Relaxed structures from a DFT study of these cases:
- a 2-atom Au cluster on Cu(111)
- a single Au adatom on Cu(111)
- a 3-atom Au cluster on Cu(111)
- a 4-atom Au cluster on Cu(111)
- a 5-atom Au cluster on Cu(111)
- a 6-atom Au cluster on Cu(111)

They can include metastable forms and reference structures, such as a clean host or a free molecule. Learned potentials proposed many of the starting structures, and made any amorphous part.

A slab (Au4Cu64), relaxed in PBEsol with the first 32 atoms held:
68
Lattice="10.08 0 0 5.04 8.7295 0 0 0 24.7222" pbc="T T F"
Cu 1.26 0.728 2.002
Cu 3.78 0.728 2.002
Cu 6.3 0.728 2.002
Cu 8.82 0.728 2.002
Cu 2.52 2.91 2.002
Cu 5.04 2.91 2.002
Cu 7.56 2.91 2.002
Cu 10.08 2.91 2.002
Cu 3.78 5.093 2.002
Cu 6.3 5.093 2.002
Cu 8.82 5.093 2.002
Cu 11.34 5.093 2.002
Cu 5.04 7.275 2.002
Cu 7.56 7.275 2.002
Cu 10.08 7.275 2.002
Cu 12.6 7.275 2.002
Cu 2.52 1.455 4.06
Cu 5.04 1.455 4.06
Cu 7.56 1.455 4.06
Cu 10.08 1.455 4.06
Cu 3.78 3.637 4.06
Cu 6.3 3.637 4.06
Cu 8.82 3.637 4.06
Cu 11.34 3.637 4.06
Cu 5.04 5.819 4.06
Cu 7.56 5.819 4.06
Cu 10.08 5.819 4.06
Cu 12.6 5.819 4.06
Cu 6.3 8.002 4.06
Cu 8.82 8.002 4.06
Cu 11.34 8.002 4.06
Cu 13.861 8.002 4.06
Cu 2.519 0.004 6.077
Cu 5.046 0.002 6.092
Cu 10.07 0.007 6.096
Cu 3.78 2.187 6.088
Cu 6.306 2.173 6.116
Cu 8.814 2.186 6.107
Cu 11.336 2.189 6.088
Cu 5.038 4.359 6.083
Cu 7.561 4.357 6.09
Cu 10.087 4.371 6.104
Cu 12.594 4.38 6.143
Cu 3.786 6.535 6.103
Cu 6.302 6.545 6.074
Cu 8.818 6.547 6.082
Cu 11.337 6.542 6.103
Cu 12.6 8.727 6.096
Cu 1.272 0.726 8.111
Cu 3.755 0.723 8.113
Cu 6.269 0.692 8.148
Cu 8.855 0.706 8.149
Cu 2.516 2.909 8.132
Cu 4.982 2.885 8.114
Cu 7.555 2.924 8.139
Cu 10.138 2.896 8.119
Cu 8.819 5.144 8.109
Cu 6.289 5.161 8.088
Cu 12.659 7.224 8.099
Cu 5.057 7.285 8.115
Cu 7.546 7.3 8.101
Cu 10.03 7.263 8.11
Cu 3.81 5.065 8.195
Cu 11.323 5.106 8.252
Au 8.975 3.722 10.184
Au 6.112 3.792 10.164
Au 11.385 7.745 10.164
Au 7.553 1.401 10.287

A slab (Au4Cu64), relaxed in RPBE with the first 32 atoms held:
68
Lattice="10.3891 0 0 5.1946 8.9972 0 0 0 25.4805" pbc="T T F"
Cu 1.299 0.75 2.063
Cu 3.896 0.75 2.063
Cu 6.493 0.75 2.063
Cu 9.091 0.75 2.063
Cu 2.598 2.999 2.063
Cu 5.194 2.999 2.063
Cu 7.792 2.999 2.063
Cu 10.389 2.999 2.063
Cu 3.896 5.249 2.063
Cu 6.493 5.249 2.063
Cu 9.091 5.249 2.063
Cu 11.688 5.249 2.063
Cu 5.194 7.498 2.063
Cu 7.792 7.498 2.063
Cu 10.389 7.498 2.063
Cu 12.987 7.498 2.063
Cu 2.598 1.5 4.184
Cu 5.194 1.5 4.184
Cu 7.792 1.5 4.184
Cu 10.389 1.5 4.184
Cu 3.896 3.749 4.184
Cu 6.493 3.749 4.184
Cu 9.091 3.749 4.184
Cu 11.688 3.749 4.184
Cu 5.194 5.998 4.184
Cu 7.792 5.998 4.184
Cu 10.389 5.998 4.184
Cu 12.987 5.998 4.184
Cu 6.493 8.248 4.184
Cu 9.091 8.248 4.184
Cu 11.688 8.248 4.184
Cu 14.286 8.248 4.184
Cu 2.606 0.011 6.297
Cu 1.299 2.245 6.29
Cu 3.901 2.249 6.275
Cu 9.086 2.243 6.276
Cu 6.487 2.253 6.269
Cu 5.188 4.483 6.295
Cu 7.795 4.502 6.279
Cu 10.393 4.507 6.276
Cu 12.977 4.504 6.296
Cu 3.902 6.747 6.266
Cu 9.085 6.745 6.267
Cu 11.689 6.747 6.267
Cu 6.473 6.755 6.281
Cu 5.198 8.991 6.267
Cu 10.386 8.992 6.28
Cu 12.982 8.996 6.273
Cu 6.521 0.752 8.332
Cu 7.777 7.491 8.35
Cu 10.334 7.484 8.35
Cu 12.991 7.465 8.317
Cu 1.287 0.745 8.391
Cu 3.868 0.756 8.406
Cu 9.121 0.79 8.352
Cu 2.594 2.99 8.378
Cu 5.181 3.016 8.426
Cu 7.787 3.012 8.368
Cu 10.387 3.005 8.354
Cu 3.901 5.244 8.377
Cu 9.082 5.244 8.394
Cu 11.67 5.215 8.421
Cu 6.497 5.25 8.358
Cu 5.214 7.495 8.429
Au 5.316 1.416 10.485
Au 11.649 6.809 10.473
Au 14.19 8.323 10.476
Au 12.077 8.93 12.171

A slab (Au4Cu64), relaxed in PBEsol with the first 32 atoms held:
68
Lattice="10.08 0 0 5.04 8.7295 0 0 0 24.7222" pbc="T T F"
Cu 1.26 0.728 2.002
Cu 3.78 0.728 2.002
Cu 6.3 0.728 2.002
Cu 8.82 0.728 2.002
Cu 2.52 2.91 2.002
Cu 5.04 2.91 2.002
Cu 7.56 2.91 2.002
Cu 10.08 2.91 2.002
Cu 3.78 5.093 2.002
Cu 6.3 5.093 2.002
Cu 8.82 5.093 2.002
Cu 11.34 5.093 2.002
Cu 5.04 7.275 2.002
Cu 7.56 7.275 2.002
Cu 10.08 7.275 2.002
Cu 12.6 7.275 2.002
Cu 2.52 1.455 4.06
Cu 5.04 1.455 4.06
Cu 7.56 1.455 4.06
Cu 10.08 1.455 4.06
Cu 3.78 3.637 4.06
Cu 6.3 3.637 4.06
Cu 8.82 3.637 4.06
Cu 11.34 3.637 4.06
Cu 5.04 5.819 4.06
Cu 7.56 5.819 4.06
Cu 10.08 5.819 4.06
Cu 12.6 5.819 4.06
Cu 6.3 8.002 4.06
Cu 8.82 8.002 4.06
Cu 11.34 8.002 4.06
Cu 13.861 8.002 4.06
Cu 2.523 0.007 6.115
Cu 7.561 0 6.082
Cu 1.262 2.179 6.115
Cu 3.783 2.183 6.095
Cu 6.294 2.188 6.09
Cu 8.816 2.183 6.095
Cu 5.033 4.356 6.116
Cu 7.564 4.368 6.104
Cu 10.081 4.369 6.096
Cu 12.595 4.367 6.117
Cu 3.79 6.541 6.08
Cu 8.812 6.544 6.088
Cu 11.336 6.543 6.082
Cu 6.288 6.551 6.099
Cu 5.044 8.724 6.088
Cu 10.076 8.728 6.094
Cu 6.339 0.718 8.086
Cu 8.847 0.772 8.107
Cu 7.552 2.924 8.134
Cu 10.078 2.916 8.123
Cu 6.305 5.093 8.125
Cu 12.604 7.244 8.051
Cu 7.547 7.267 8.119
Cu 10.022 7.273 8.107
Cu 1.242 0.719 8.162
Cu 3.744 0.73 8.153
Cu 2.521 2.898 8.151
Cu 5.027 2.934 8.173
Cu 3.78 5.095 8.155
Cu 8.819 5.092 8.16
Cu 11.324 5.054 8.169
Cu 5.067 7.264 8.171
Au 5.156 1.366 10.162
Au 11.32 6.612 10.155
Au 13.772 8.05 10.154
Au 11.733 8.677 11.786

A slab (Au5Cu64), relaxed in r2SCAN+rVV10 with the first 32 atoms held:
69
Lattice="10.0709 0 0 5.0354 8.7217 0 0 0 24.7" pbc="T T F"
Cu 1.259 0.727 2
Cu 3.777 0.727 2
Cu 6.294 0.727 2
Cu 8.812 0.727 2
Cu 2.518 2.907 2
Cu 5.035 2.907 2
Cu 7.553 2.907 2
Cu 10.071 2.907 2
Cu 3.777 5.088 2
Cu 6.294 5.088 2
Cu 8.812 5.088 2
Cu 11.33 5.088 2
Cu 5.035 7.268 2
Cu 7.553 7.268 2
Cu 10.071 7.268 2
Cu 12.589 7.268 2
Cu 2.518 1.454 4.056
Cu 5.035 1.454 4.056
Cu 7.553 1.454 4.056
Cu 10.071 1.454 4.056
Cu 3.777 3.634 4.056
Cu 6.294 3.634 4.056
Cu 8.812 3.634 4.056
Cu 11.33 3.634 4.056
Cu 5.035 5.814 4.056
Cu 7.553 5.814 4.056
Cu 10.071 5.814 4.056
Cu 12.589 5.814 4.056
Cu 6.294 7.995 4.056
Cu 8.812 7.995 4.056
Cu 11.33 7.995 4.056
Cu 13.848 7.995 4.056
Cu 0.012 0.016 6.082
Cu 2.525 0.011 6.09
Cu 5.05 0.011 6.091
Cu 7.56 0.003 6.119
Cu 1.285 2.195 6.148
Cu 3.786 2.196 6.102
Cu 6.308 2.18 6.084
Cu 8.832 2.182 6.082
Cu 2.537 4.361 6.102
Cu 5.053 4.37 6.076
Cu 7.569 4.366 6.066
Cu 10.085 4.36 6.09
Cu 11.347 6.547 6.091
Cu 3.784 6.553 6.083
Cu 6.308 6.551 6.066
Cu 8.833 6.552 6.084
Cu 3.722 0.716 8.101
Cu 6.275 0.75 8.135
Cu 8.872 0.76 8.114
Cu 5.062 2.971 8.1
Cu 7.582 2.981 8.083
Cu 11.294 5.045 8.101
Cu 3.846 5.078 8.1
Cu 6.335 5.11 8.095
Cu 8.816 5.1 8.107
Cu 10.038 7.248 8.122
Cu 12.6 7.238 8.134
Cu 5.115 7.255 8.082
Cu 7.567 7.265 8.107
Cu 1.265 0.728 8.169
Cu 10.076 2.91 8.169
Cu 2.557 2.93 8.269
Au 4.806 1.591 10.184
Au 7.645 1.653 10.211
Au 12.594 5.545 10.184
Au 14.066 7.972 10.211
Au 11.191 7.913 10.317

A slab (Au5Cu64), relaxed in r2SCAN+rVV10 with the first 32 atoms held:
69
Lattice="10.0709 0 0 5.0354 8.7217 0 0 0 24.7" pbc="T T F"
Cu 1.259 0.727 2
Cu 3.777 0.727 2
Cu 6.294 0.727 2
Cu 8.812 0.727 2
Cu 2.518 2.907 2
Cu 5.035 2.907 2
Cu 7.553 2.907 2
Cu 10.071 2.907 2
Cu 3.777 5.088 2
Cu 6.294 5.088 2
Cu 8.812 5.088 2
Cu 11.33 5.088 2
Cu 5.035 7.268 2
Cu 7.553 7.268 2
Cu 10.071 7.268 2
Cu 12.589 7.268 2
Cu 2.518 1.454 4.056
Cu 5.035 1.454 4.056
Cu 7.553 1.454 4.056
Cu 10.071 1.454 4.056
Cu 3.777 3.634 4.056
Cu 6.294 3.634 4.056
Cu 8.812 3.634 4.056
Cu 11.33 3.634 4.056
Cu 5.035 5.814 4.056
Cu 7.553 5.814 4.056
Cu 10.071 5.814 4.056
Cu 12.589 5.814 4.056
Cu 6.294 7.995 4.056
Cu 8.812 7.995 4.056
Cu 11.33 7.995 4.056
Cu 13.848 7.995 4.056
Cu 0.008 0.013 6.087
Cu 2.534 0.012 6.066
Cu 5.059 0.012 6.083
Cu 7.575 0.007 6.098
Cu 1.269 2.197 6.083
Cu 3.784 2.192 6.088
Cu 6.314 2.177 6.106
Cu 8.823 2.193 6.112
Cu 2.532 4.379 6.148
Cu 5.052 4.364 6.082
Cu 7.569 4.363 6.079
Cu 10.097 4.372 6.102
Cu 3.804 6.54 6.107
Cu 11.348 6.545 6.087
Cu 6.312 6.551 6.077
Cu 8.828 6.552 6.068
Cu 1.33 0.709 8.08
Cu 3.783 0.724 8.107
Cu 6.278 0.7 8.149
Cu 8.834 0.702 8.141
Cu 4.987 2.883 8.098
Cu 7.53 2.939 8.132
Cu 10.129 2.951 8.123
Cu 6.305 5.165 8.088
Cu 8.826 5.156 8.089
Cu 12.661 7.22 8.095
Cu 5.074 7.291 8.138
Cu 7.568 7.291 8.096
Cu 10.041 7.263 8.087
Cu 2.521 2.908 8.161
Cu 3.829 5.066 8.202
Cu 11.341 5.126 8.229
Au 10.264 1.399 10.18
Au 6.039 3.814 10.173
Au 8.871 3.826 10.224
Au 11.355 7.705 10.162
Au 7.472 1.413 10.356

A slab (Au5Cu64), relaxed in r2SCAN+rVV10 with the first 32 atoms held:
69
Lattice="10.0709 0 0 5.0354 8.7217 0 0 0 24.7" pbc="T T F"
Cu 1.259 0.727 2
Cu 3.777 0.727 2
Cu 6.294 0.727 2
Cu 8.812 0.727 2
Cu 2.518 2.907 2
Cu 5.035 2.907 2
Cu 7.553 2.907 2
Cu 10.071 2.907 2
Cu 3.777 5.088 2
Cu 6.294 5.088 2
Cu 8.812 5.088 2
Cu 11.33 5.088 2
Cu 5.035 7.268 2
Cu 7.553 7.268 2
Cu 10.071 7.268 2
Cu 12.589 7.268 2
Cu 2.518 1.454 4.056
Cu 5.035 1.454 4.056
Cu 7.553 1.454 4.056
Cu 10.071 1.454 4.056
Cu 3.777 3.634 4.056
Cu 6.294 3.634 4.056
Cu 8.812 3.634 4.056
Cu 11.33 3.634 4.056
Cu 5.035 5.814 4.056
Cu 7.553 5.814 4.056
Cu 10.071 5.814 4.056
Cu 12.589 5.814 4.056
Cu 6.294 7.995 4.056
Cu 8.812 7.995 4.056
Cu 11.33 7.995 4.056
Cu 13.848 7.995 4.056
Cu 2.533 0.016 6.117
Cu 5.036 0.002 6.091
Cu 3.775 2.185 6.091
Cu 6.291 2.192 6.07
Cu 8.814 2.183 6.09
Cu 11.314 2.188 6.144
Cu 10.074 4.348 6.13
Cu 5.032 4.365 6.109
Cu 7.562 4.371 6.088
Cu 12.588 4.37 6.13
Cu 3.79 6.538 6.071
Cu 6.308 6.546 6.072
Cu 8.821 6.537 6.093
Cu 11.326 6.531 6.077
Cu 5.055 8.719 6.065
Cu 12.592 8.72 6.076
Cu 12.596 7.228 8.046
Cu 6.336 0.73 8.066
Cu 8.875 0.695 8.056
Cu 5.005 2.963 8.133
Cu 7.519 2.974 8.088
Cu 6.306 5.109 8.116
Cu 5.111 7.238 8.095
Cu 7.571 7.273 8.119
Cu 10.037 7.278 8.115
Cu 1.272 0.717 8.163
Cu 3.771 0.749 8.18
Cu 2.508 2.907 8.156
Cu 3.78 5.112 8.178
Cu 8.816 5.101 8.176
Cu 11.311 5.054 8.188
Cu 10.023 2.885 8.261
Au 5.242 1.495 10.162
Au 8.285 1.894 10.188
Au 11.333 6.656 10.186
Au 13.926 7.843 10.158
Au 6.89 0.09 11.75

A slab (Au5Cu64), relaxed in r2SCAN+rVV10 with the first 32 atoms held:
69
Lattice="10.0709 0 0 5.0354 8.7217 0 0 0 24.7" pbc="T T F"
Cu 1.259 0.727 2
Cu 3.777 0.727 2
Cu 6.294 0.727 2
Cu 8.812 0.727 2
Cu 2.518 2.907 2
Cu 5.035 2.907 2
Cu 7.553 2.907 2
Cu 10.071 2.907 2
Cu 3.777 5.088 2
Cu 6.294 5.088 2
Cu 8.812 5.088 2
Cu 11.33 5.088 2
Cu 5.035 7.268 2
Cu 7.553 7.268 2
Cu 10.071 7.268 2
Cu 12.589 7.268 2
Cu 2.518 1.454 4.056
Cu 5.035 1.454 4.056
Cu 7.553 1.454 4.056
Cu 10.071 1.454 4.056
Cu 3.777 3.634 4.056
Cu 6.294 3.634 4.056
Cu 8.812 3.634 4.056
Cu 11.33 3.634 4.056
Cu 5.035 5.814 4.056
Cu 7.553 5.814 4.056
Cu 10.071 5.814 4.056
Cu 12.589 5.814 4.056
Cu 6.294 7.995 4.056
Cu 8.812 7.995 4.056
Cu 11.33 7.995 4.056
Cu 13.848 7.995 4.056
Cu 0.016 0 6.083
Cu 2.534 0.009 6.095
Cu 5.054 0.007 6.091
Cu 7.564 0.006 6.089
Cu 1.263 2.186 6.099
Cu 3.794 2.184 6.117
Cu 6.309 2.181 6.091
Cu 8.825 2.201 6.071
Cu 2.526 4.375 6.099
Cu 5.048 4.363 6.095
Cu 7.558 4.372 6.09
Cu 10.088 4.364 6.126
Cu 3.796 6.547 6.084
Cu 6.303 6.55 6.095
Cu 11.329 6.539 6.07
Cu 8.816 6.552 6.091
Cu 6.28 0.748 8.14
Cu 1.327 0.753 8.126
Cu 8.849 0.767 8.053
Cu 2.534 2.911 8.129
Cu 7.561 2.977 8.114
Cu 3.799 5.035 8.125
Cu 6.298 5.102 8.145
Cu 8.816 5.098 8.128
Cu 10.026 7.246 8.113
Cu 12.583 7.235 8.053
Cu 5.072 7.26 8.147
Cu 7.553 7.277 8.145
Cu 3.804 0.724 8.152
Cu 5.063 2.905 8.153
Cu 10.083 2.913 8.187
Cu 11.341 5.093 8.187
Au 10.138 0.166 10.202
Au 7.657 1.598 10.188
Au 13.749 6.418 10.201
Au 11.266 7.852 10.188
Au 13.212 8.373 12.051

A slab (Au5Cu64), relaxed in RPBE with the first 32 atoms held:
69
Lattice="10.3891 0 0 5.1946 8.9972 0 0 0 25.4805" pbc="T T F"
Cu 1.299 0.75 2.063
Cu 3.896 0.75 2.063
Cu 6.493 0.75 2.063
Cu 9.091 0.75 2.063
Cu 2.598 2.999 2.063
Cu 5.194 2.999 2.063
Cu 7.792 2.999 2.063
Cu 10.389 2.999 2.063
Cu 3.896 5.249 2.063
Cu 6.493 5.249 2.063
Cu 9.091 5.249 2.063
Cu 11.688 5.249 2.063
Cu 5.194 7.498 2.063
Cu 7.792 7.498 2.063
Cu 10.389 7.498 2.063
Cu 12.987 7.498 2.063
Cu 2.598 1.5 4.184
Cu 5.194 1.5 4.184
Cu 7.792 1.5 4.184
Cu 10.389 1.5 4.184
Cu 3.896 3.749 4.184
Cu 6.493 3.749 4.184
Cu 9.091 3.749 4.184
Cu 11.688 3.749 4.184
Cu 5.194 5.998 4.184
Cu 7.792 5.998 4.184
Cu 10.389 5.998 4.184
Cu 12.987 5.998 4.184
Cu 6.493 8.248 4.184
Cu 9.091 8.248 4.184
Cu 11.688 8.248 4.184
Cu 14.286 8.248 4.184
Cu 7.785 4.487 6.249
Cu 6.479 6.749 6.249
Cu 2.589 0.003 6.272
Cu 5.193 0.002 6.282
Cu 10.374 0.005 6.27
Cu 6.486 2.235 6.277
Cu 9.086 2.235 6.27
Cu 1.302 2.252 6.321
Cu 3.887 2.251 6.286
Cu 2.594 4.491 6.286
Cu 5.184 4.493 6.27
Cu 10.387 4.491 6.273
Cu 11.688 6.746 6.282
Cu 14.268 6.75 6.277
Cu 9.094 6.75 6.264
Cu 12.97 8.989 6.319
Cu 7.802 3.057 8.34
Cu 6.509 5.258 8.321
Cu 9.073 5.25 8.332
Cu 5.249 7.478 8.34
Cu 7.784 7.482 8.332
Cu 1.289 0.741 8.391
Cu 3.824 0.733 8.356
Cu 6.453 0.765 8.401
Cu 9.134 0.775 8.378
Cu 5.192 3.044 8.362
Cu 10.377 2.996 8.391
Cu 3.933 5.225 8.362
Cu 11.637 5.195 8.356
Cu 10.338 7.469 8.373
Cu 12.98 7.456 8.401
Cu 2.61 3.007 8.486
Au 4.961 1.598 10.508
Au 7.872 1.683 10.534
Au 12.955 5.747 10.508
Au 14.484 8.225 10.534
Au 11.528 8.156 10.644

A slab (Au5Cu64), relaxed in PBEsol with the first 32 atoms held:
69
Lattice="10.08 0 0 5.04 8.7295 0 0 0 24.7222" pbc="T T F"
Cu 1.26 0.728 2.002
Cu 3.78 0.728 2.002
Cu 6.3 0.728 2.002
Cu 8.82 0.728 2.002
Cu 2.52 2.91 2.002
Cu 5.04 2.91 2.002
Cu 7.56 2.91 2.002
Cu 10.08 2.91 2.002
Cu 3.78 5.093 2.002
Cu 6.3 5.093 2.002
Cu 8.82 5.093 2.002
Cu 11.34 5.093 2.002
Cu 5.04 7.275 2.002
Cu 7.56 7.275 2.002
Cu 10.08 7.275 2.002
Cu 12.6 7.275 2.002
Cu 2.52 1.455 4.06
Cu 5.04 1.455 4.06
Cu 7.56 1.455 4.06
Cu 10.08 1.455 4.06
Cu 3.78 3.637 4.06
Cu 6.3 3.637 4.06
Cu 8.82 3.637 4.06
Cu 11.34 3.637 4.06
Cu 5.04 5.819 4.06
Cu 7.56 5.819 4.06
Cu 10.08 5.819 4.06
Cu 12.6 5.819 4.06
Cu 6.3 8.002 4.06
Cu 8.82 8.002 4.06
Cu 11.34 8.002 4.06
Cu 13.861 8.002 4.06
Cu 2.517 0.006 6.094
Cu 5.044 0.005 6.096
Cu 10.083 0.011 6.088
Cu 3.78 2.192 6.108
Cu 6.304 2.178 6.088
Cu 8.831 2.179 6.088
Cu 2.528 4.359 6.108
Cu 5.047 4.369 6.082
Cu 7.565 4.365 6.071
Cu 10.084 4.359 6.094
Cu 11.346 6.548 6.096
Cu 6.303 6.551 6.071
Cu 8.83 6.553 6.088
Cu 13.858 6.553 6.088
Cu 12.598 8.728 6.122
Cu 1.276 2.192 6.153
Cu 3.716 0.711 8.109
Cu 6.271 0.745 8.135
Cu 8.871 0.756 8.119
Cu 5.057 2.967 8.109
Cu 7.58 2.977 8.093
Cu 11.294 5.045 8.109
Cu 3.839 5.078 8.108
Cu 6.33 5.109 8.098
Cu 8.814 5.099 8.111
Cu 10.037 7.25 8.131
Cu 12.601 7.241 8.135
Cu 5.109 7.258 8.092
Cu 7.563 7.266 8.111
Cu 1.257 0.724 8.175
Cu 10.075 2.908 8.175
Cu 2.551 2.928 8.277
Au 4.825 1.573 10.185
Au 7.633 1.629 10.212
Au 12.594 5.573 10.185
Au 14.048 7.976 10.212
Au 11.207 7.925 10.316

A slab (Au5Cu64), relaxed in RPBE with the first 32 atoms held:
69
Lattice="10.3891 0 0 5.1946 8.9972 0 0 0 25.4805" pbc="T T F"
Cu 1.299 0.75 2.063
Cu 3.896 0.75 2.063
Cu 6.493 0.75 2.063
Cu 9.091 0.75 2.063
Cu 2.598 2.999 2.063
Cu 5.194 2.999 2.063
Cu 7.792 2.999 2.063
Cu 10.389 2.999 2.063
Cu 3.896 5.249 2.063
Cu 6.493 5.249 2.063
Cu 9.091 5.249 2.063
Cu 11.688 5.249 2.063
Cu 5.194 7.498 2.063
Cu 7.792 7.498 2.063
Cu 10.389 7.498 2.063
Cu 12.987 7.498 2.063
Cu 2.598 1.5 4.184
Cu 5.194 1.5 4.184
Cu 7.792 1.5 4.184
Cu 10.389 1.5 4.184
Cu 3.896 3.749 4.184
Cu 6.493 3.749 4.184
Cu 9.091 3.749 4.184
Cu 11.688 3.749 4.184
Cu 5.194 5.998 4.184
Cu 7.792 5.998 4.184
Cu 10.389 5.998 4.184
Cu 12.987 5.998 4.184
Cu 6.493 8.248 4.184
Cu 9.091 8.248 4.184
Cu 11.688 8.248 4.184
Cu 14.286 8.248 4.184
Cu 2.613 0.017 6.297
Cu 9.088 2.246 6.274
Cu 3.891 2.25 6.275
Cu 6.487 2.257 6.258
Cu 11.663 2.254 6.322
Cu 5.185 4.493 6.291
Cu 7.796 4.502 6.269
Cu 10.39 4.484 6.316
Cu 12.976 4.509 6.312
Cu 3.903 6.744 6.256
Cu 9.098 6.742 6.274
Cu 11.683 6.737 6.263
Cu 6.496 6.754 6.256
Cu 5.206 8.992 6.251
Cu 10.387 8.995 6.281
Cu 12.983 8.995 6.269
Cu 9.152 0.717 8.308
Cu 6.523 0.756 8.32
Cu 7.758 3.061 8.339
Cu 6.497 5.267 8.342
Cu 7.802 7.501 8.346
Cu 12.992 7.451 8.297
Cu 1.312 0.737 8.39
Cu 3.888 0.771 8.432
Cu 2.575 2.999 8.387
Cu 5.158 3.043 8.388
Cu 11.66 5.22 8.447
Cu 3.895 5.262 8.404
Cu 9.081 5.26 8.406
Cu 5.256 7.468 8.356
Cu 10.354 7.495 8.368
Cu 10.33 2.973 8.505
Au 5.396 1.53 10.478
Au 8.537 1.941 10.501
Au 11.707 6.874 10.502
Au 14.334 8.112 10.472
Au 7.095 0.104 12.123

A slab (Au5Cu64), relaxed in PBEsol with the first 32 atoms held:
69
Lattice="10.08 0 0 5.04 8.7295 0 0 0 24.7222" pbc="T T F"
Cu 1.26 0.728 2.002
Cu 3.78 0.728 2.002
Cu 6.3 0.728 2.002
Cu 8.82 0.728 2.002
Cu 2.52 2.91 2.002
Cu 5.04 2.91 2.002
Cu 7.56 2.91 2.002
Cu 10.08 2.91 2.002
Cu 3.78 5.093 2.002
Cu 6.3 5.093 2.002
Cu 8.82 5.093 2.002
Cu 11.34 5.093 2.002
Cu 5.04 7.275 2.002
Cu 7.56 7.275 2.002
Cu 10.08 7.275 2.002
Cu 12.6 7.275 2.002
Cu 2.52 1.455 4.06
Cu 5.04 1.455 4.06
Cu 7.56 1.455 4.06
Cu 10.08 1.455 4.06
Cu 3.78 3.637 4.06
Cu 6.3 3.637 4.06
Cu 8.82 3.637 4.06
Cu 11.34 3.637 4.06
Cu 5.04 5.819 4.06
Cu 7.56 5.819 4.06
Cu 10.08 5.819 4.06
Cu 12.6 5.819 4.06
Cu 6.3 8.002 4.06
Cu 8.82 8.002 4.06
Cu 11.34 8.002 4.06
Cu 13.861 8.002 4.06
Cu 2.531 0.015 6.121
Cu 5.035 -0.001 6.097
Cu 3.771 2.184 6.098
Cu 6.29 2.191 6.074
Cu 8.816 2.183 6.095
Cu 11.317 2.187 6.148
Cu 10.076 4.348 6.136
Cu 5.029 4.365 6.113
Cu 7.562 4.373 6.09
Cu 12.592 4.371 6.134
Cu 3.79 6.539 6.074
Cu 8.824 6.541 6.097
Cu 11.329 6.532 6.08
Cu 6.308 6.55 6.078
Cu 5.056 8.723 6.068
Cu 12.6 8.725 6.074
Cu 12.6 7.229 8.04
Cu 6.345 0.723 8.068
Cu 8.882 0.69 8.056
Cu 5.001 2.959 8.143
Cu 7.515 2.978 8.091
Cu 6.301 5.112 8.116
Cu 5.106 7.242 8.108
Cu 7.57 7.279 8.12
Cu 10.04 7.282 8.126
Cu 1.267 0.715 8.167
Cu 3.772 0.747 8.192
Cu 2.499 2.905 8.16
Cu 3.771 5.113 8.184
Cu 8.813 5.104 8.177
Cu 11.309 5.053 8.197
Cu 10.014 2.881 8.276
Au 5.271 1.479 10.166
Au 8.203 1.843 10.184
Au 11.356 6.66 10.185
Au 13.898 7.854 10.159
Au 6.866 0.05 11.779

A slab (Au6Cu64), relaxed in r2SCAN+rVV10 with the first 32 atoms held:
70
Lattice="10.0709 0 0 5.0354 8.7217 0 0 0 24.7" pbc="T T F"
Cu 1.259 0.727 2
Cu 3.777 0.727 2
Cu 6.294 0.727 2
Cu 8.812 0.727 2
Cu 2.518 2.907 2
Cu 5.035 2.907 2
Cu 7.553 2.907 2
Cu 10.071 2.907 2
Cu 3.777 5.088 2
Cu 6.294 5.088 2
Cu 8.812 5.088 2
Cu 11.33 5.088 2
Cu 5.035 7.268 2
Cu 7.553 7.268 2
Cu 10.071 7.268 2
Cu 12.589 7.268 2
Cu 2.518 1.454 4.056
Cu 5.035 1.454 4.056
Cu 7.553 1.454 4.056
Cu 10.071 1.454 4.056
Cu 3.777 3.634 4.056
Cu 6.294 3.634 4.056
Cu 8.812 3.634 4.056
Cu 11.33 3.634 4.056
Cu 5.035 5.814 4.056
Cu 7.553 5.814 4.056
Cu 10.071 5.814 4.056
Cu 12.589 5.814 4.056
Cu 6.294 7.995 4.056
Cu 8.812 7.995 4.056
Cu 11.33 7.995 4.056
Cu 13.848 7.995 4.056
Cu 0.036 0.02 6.12
Cu 2.518 0.02 6.12
Cu 5.049 0.003 6.087
Cu 7.574 0.002 6.086
Cu 1.277 2.169 6.12
Cu 3.795 2.19 6.075
Cu 6.312 2.183 6.073
Cu 8.829 2.189 6.074
Cu 2.528 4.37 6.087
Cu 5.048 4.373 6.073
Cu 7.576 4.373 6.073
Cu 10.096 4.37 6.086
Cu 6.311 6.55 6.074
Cu 3.789 6.556 6.087
Cu 8.834 6.557 6.086
Cu 11.348 6.551 6.136
Cu 3.792 0.791 8.097
Cu 6.312 0.794 8.105
Cu 8.833 0.79 8.097
Cu 2.582 2.887 8.097
Cu 5.073 2.928 8.098
Cu 7.553 2.927 8.098
Cu 10.043 2.887 8.095
Cu 3.844 5.068 8.105
Cu 6.312 5.076 8.098
Cu 8.78 5.068 8.104
Cu 11.348 5.059 8.142
Cu 5.101 7.253 8.097
Cu 7.522 7.252 8.095
Cu 10.056 7.296 8.142
Cu 12.638 7.296 8.143
Cu 1.277 0.736 8.476
Au 11.346 3.331 10.19
Au 8.558 8.159 10.189
Au 14.13 8.157 10.19
Au 9.915 5.724 10.298
Au 12.776 5.722 10.297
Au 11.344 8.203 10.296
